Relaxed crystal structures

K2LiMnF6 (I4/mmm), relaxed in r2SCAN+U:
{"group": "I4/mmm", "cell": {"a": 5.592, "c": 8.152}, "sites": [["K", "4d", 0, 0.5, 0.25], ["Li", "2a", 0, 0, 0], ["Mn", "2b", 0, 0, 0.5], ["F", "4e", 0, 0, 0.2429], ["F", "8h", 0.2638, 0.2638, 0]]}

KMnF3 (Pm-3m), relaxed in r2SCAN+U:
{"group": "Pm-3m", "cell": {"a": 4.196}, "sites": [["K", "1a", 0, 0, 0], ["Mn", "1b", 0.5, 0.5, 0.5], ["F", "3c", 0, 0.5, 0.5]]}

MnF2 (P42/mnm), relaxed in r2SCAN+U:
{"group": "P4_2/mnm", "cell": {"a": 4.887, "c": 3.319}, "sites": [["Mn", "2a", 0, 0, 0], ["F", "4f", 0.3051, 0.3051, 0]]}

MnF2 (Fm-3m), relaxed in r2SCAN+U:
{"group": "Fm-3m", "cell": {"a": 5.176}, "sites": [["Mn", "4a", 0, 0, 0], ["F", "8c", 0.25, 0.25, 0.25]]}

MnF3 (C2/c), relaxed in r2SCAN+U:
{"group": "I2/a", "cell": {"a": 5.515, "b": 5.048, "c": 7.281, "beta": 92.98}, "sites": [["Mn", "4d", 0.25, 0.25, 0.25], ["F", "4e", 0.25, 0.3695, 0], ["F", "8f", 0.5676, 0.4623, 0.3071]]}

MnF4 (Cmce), relaxed in r2SCAN+U:
{"group": "Cmce", "cell": {"a": 5.278, "b": 9.753, "c": 4.547}, "sites": [["Mn", "4a", 0, 0, 0], ["F", "8e", 0.25, 0.0705, 0.25], ["F", "8f", 0, 0.1536, 0.8082]]}

KMnF3 (Cmcm), relaxed in r2SCAN+U:
{"group": "Cmcm", "cell": {"a": 3.265, "b": 11.11, "c": 7.966}, "sites": [["Mn", "4a", 0, 0, 0], ["K", "4c", 0, 0.2545, 0.25], ["F", "4c", 0, 0.9417, 0.25], ["F", "8f", 0, 0.6226, 0.0468]]}
